Relaxed crystal structures

Ba3NiRuSbO9 (P-3m1), relaxed in r2SCAN+U:
{"group": "P-3m1", "cell": {"a": 5.808, "c": 14.293}, "sites": [["Ba", "2c", 0, 0, 0.2498], ["Ba", "2d", "1/3", "2/3", 0.0865], ["Ba", "2d", "1/3", "2/3", 0.4081], ["Ni", "1a", 0, 0, 0], ["Ni", "1b", 0, 0, 0.5], ["Ru", "2d", "1/3", "2/3", 0.6485], ["Sb", "2d", "1/3", "2/3", 0.8445], ["O", "6i", 0.1711, 0.8289, 0.5812], ["O", "6i", 0.1686, 0.8314, 0.9146], ["O", "6i", 0.4827, 0.5173, 0.7464]]}

Ba2Bi2NiO6 (Ccc2), relaxed in r2SCAN+U:
{"group": "Ccc2", "cell": {"a": 25.083, "b": 5.725, "c": 5.616}, "sites": [["Ni", "4c", 0.25, 0.25, 0], ["Ba", "8d", 0.1793, 0.7496, 0.0011], ["Bi", "8d", 0.0647, 0.2778, -0.022], ["O", "8d", 0.2503, -0.0005, 0.2493], ["O", "8d", 0.1446, 0.2395, 0.0017], ["O", "8d", 0.0637, 0.6238, 0.1115]]}

NaBiNi2O6 (P312), relaxed in r2SCAN+U:
{"group": "P312", "cell": {"a": 5.225, "c": 5.757}, "sites": [["Bi", "1a", 0, 0, 0], ["Ni", "1c", "1/3", "2/3", 0], ["Ni", "1e", "2/3", "1/3", 0], ["Na", "1d", "1/3", "2/3", 0.5], ["O", "6l", 0.3394, -0.0294, 0.179]]}

Na3Sr2Bi5Ni2O18 (Cm), relaxed in r2SCAN+U:
{"group": "Cm", "cell": {"a": 5.526, "b": 9.553, "c": 16.517, "beta": 90.88}, "sites": [["Bi", "2a", 0, 0, 0], ["Ni", "4b", 0.0038, 0.3318, 0.004], ["O", "2a", 0.3316, 0, 0.0739], ["O", "4b", 0.8413, 0.1653, 0.0715], ["O", "2a", 0.6549, 0, 0.9436], ["O", "4b", 0.1776, 0.163, 0.9395], ["Na", "2a", 0.6566, 0, 0.1586], ["Na", "4b", 0.6867, 0.3338, 0.1586], ["Bi", "4b", 0.3488, 0.3334, 0.3349], ["O", "2a", 0.9625, 0, 0.259], ["O", "4b", 0.5355, 0.1903, 0.2592], ["O", "2a", 0.7179, 0, 0.4046], ["O", "4b", 0.1692, 0.1828, 0.4043], ["Sr", "2a", 0.3567, 0, 0.5019], ["Bi", "4b", 0.3645, 0.3333, 0.6632], ["O", "2a", 0.9892, 0, 0.5912], ["O", "4b", 0.5469, 0.1856, 0.5913], ["O", "2a", 0.7386, 0, 0.7343], ["O", "4b", 0.1832, 0.1846, 0.7335], ["Sr", "2a", 0.3696, 0, 0.8299]]}

LaBi2NiReO9 (P21), relaxed in r2SCAN+U:
{"group": "P2_1", "cell": {"a": 5.519, "b": 5.501, "c": 12.831, "beta": 100.66}, "sites": [["La", "2a", 0.2517, 0, 0.9986], ["Ni", "2a", 0.3176, 0.5091, 0.1644], ["Re", "2a", 0.1774, 0.5072, 0.8332], ["O", "2a", 0.3163, 0.5123, 1.0001], ["O", "2a", 0.3307, 0.5363, 0.3164], ["O", "2a", 0.0448, 0.4953, 0.6985], ["O", "2a", 0.5834, 0.7794, 0.1641], ["O", "2a", 0.3922, 0.7574, 0.8331], ["O", "2a", 0.0344, 0.7678, 0.1229], ["O", "2a", 0.9495, 0.7361, 0.8739], ["Bi", "2a", -0.0003, 0.4489, 0.4009], ["Bi", "2a", 0.5604, 0.3812, 0.6063], ["O", "2a", 0.2275, 0.7144, 0.4971], ["O", "2a", 0.7468, 0.7087, 0.4967]]}

AcBi2NiReO9 (P21), relaxed in r2SCAN+U:
{"group": "P2_1", "cell": {"a": 5.547, "b": 5.555, "c": 12.879, "beta": 100.6}, "sites": [["Ac", "2a", 0.2532, 0, 0.9995], ["Ni", "2a", 0.318, 0.5023, 0.1675], ["Re", "2a", 0.1757, 0.499, 0.8298], ["O", "2a", 0.2862, 0.5006, 1.0004], ["O", "2a", 0.3399, 0.5314, 0.3195], ["O", "2a", 0.0703, 0.4876, 0.6936], ["O", "2a", 0.5852, 0.7657, 0.1591], ["O", "2a", 0.4096, 0.7359, 0.8391], ["O", "2a", 0.0428, 0.766, 0.1342], ["O", "2a", 0.9532, 0.7333, 0.8611], ["Bi", "2a", 0.0015, 0.4473, 0.403], ["Bi", "2a", 0.5593, 0.3734, 0.6061], ["O", "2a", 0.2277, 0.7134, 0.4976], ["O", "2a", 0.7485, 0.7079, 0.4953]]}

AcBi2NiTcO9 (P21), relaxed in r2SCAN+U:
{"group": "P2_1", "cell": {"a": 5.522, "b": 5.519, "c": 12.854, "beta": 100.52}, "sites": [["Ac", "2a", 0.2525, 0, 0.9992], ["Ni", "2a", 0.3185, 0.5027, 0.1669], ["Tc", "2a", 0.1725, 0.499, 0.8257], ["O", "2a", 0.2908, 0.5006, 0.0032], ["O", "2a", 0.3399, 0.532, 0.3188], ["O", "2a", 0.0633, 0.4879, 0.6903], ["O", "2a", 0.588, 0.7667, 0.1618], ["O", "2a", 0.4047, 0.737, 0.836], ["O", "2a", 0.0437, 0.7661, 0.1353], ["O", "2a", 0.9512, 0.7327, 0.8603], ["Bi", "2a", -0.0005, 0.448, 0.4021], ["Bi", "2a", 0.559, 0.3784, 0.6066], ["O", "2a", 0.2288, 0.7136, 0.4975], ["O", "2a", 0.7481, 0.7084, 0.4954]]}

AcBi2NiNpO9 (P21), relaxed in r2SCAN+U:
{"group": "P2_1", "cell": {"a": 5.734, "b": 5.75, "c": 12.869, "beta": 100.63}, "sites": [["Ac", "2a", 0.2537, 0, 0.9999], ["Ni", "2a", 0.3154, 0.5012, 0.1705], ["Np", "2a", 0.1804, 0.4999, 0.8317], ["O", "2a", 0.2865, 0.5011, 0.9931], ["O", "2a", 0.3333, 0.5237, 0.3227], ["O", "2a", 0.0591, 0.4763, 0.686], ["O", "2a", 0.5626, 0.7536, 0.1574], ["O", "2a", 0.4332, 0.7504, 0.8445], ["O", "2a", 0.0521, 0.7521, 0.1295], ["O", "2a", 0.9461, 0.75, 0.8665], ["Bi", "2a", 0.0185, 0.4337, 0.4067], ["Bi", "2a", 0.5645, 0.3514, 0.603], ["O", "2a", 0.2239, 0.702, 0.4998], ["O", "2a", 0.7422, 0.6979, 0.4955]]}

AcBi2NiReO9 (Pna21), relaxed in r2SCAN+U:
{"group": "Pna2_1", "cell": {"a": 5.562, "b": 25.473, "c": 5.5}, "sites": [["Ac", "4a", 0.2536, 0.0002, 0], ["Ni", "4a", 0.2476, 0.0839, 0.5018], ["Re", "4a", 0.2495, 0.915, 0.4986], ["O", "4a", 0.2827, 0.0001, 0.5007], ["O", "4a", 0.2143, 0.1596, 0.5189], ["O", "4a", 0.2096, 0.8469, 0.492], ["O", "4a", 0.5188, 0.0786, 0.7629], ["O", "4a", 0.4806, 0.9206, 0.7358], ["O", "4a", 0.9847, 0.0681, 0.7646], ["O", "4a", 0.015, 0.9303, 0.7354], ["Bi", "4a", 0.8777, 0.1949, 0.4751], ["Bi", "4a", 0.7032, 0.7964, 0.467], ["O", "4a", 0.034, 0.2481, 0.7398], ["O", "4a", 0.0354, 0.2461, 0.2099]]}

AcBi2NiReO9 (P21), relaxed in r2SCAN+U:
{"group": "P2_1", "cell": {"a": 5.498, "b": 5.63, "c": 12.993, "beta": 101.72}, "sites": [["Bi", "2a", 0.269, 0.965, 0.9974], ["Ni", "2a", 0.3347, 0.5228, 0.1658], ["Re", "2a", 0.1606, 0.5329, 0.8325], ["O", "2a", 0.334, 0.5736, 0.0055], ["O", "2a", 0.3489, 0.5678, 0.3106], ["O", "2a", 0.0526, 0.5104, 0.6969], ["O", "2a", 0.5463, 0.8764, 0.1596], ["O", "2a", 0.3394, 0.8323, 0.8334], ["O", "2a", -0.0004, 0.7822, 0.1239], ["O", "2a", 0.9233, 0.7363, 0.8715], ["Ac", "2a", 0.9535, 0.4745, 0.3823], ["Bi", "2a", 0.5528, 0.4172, 0.594], ["O", "2a", 0.2479, 0.7302, 0.5013], ["O", "2a", 0.7476, 0.7265, 0.4954]]}
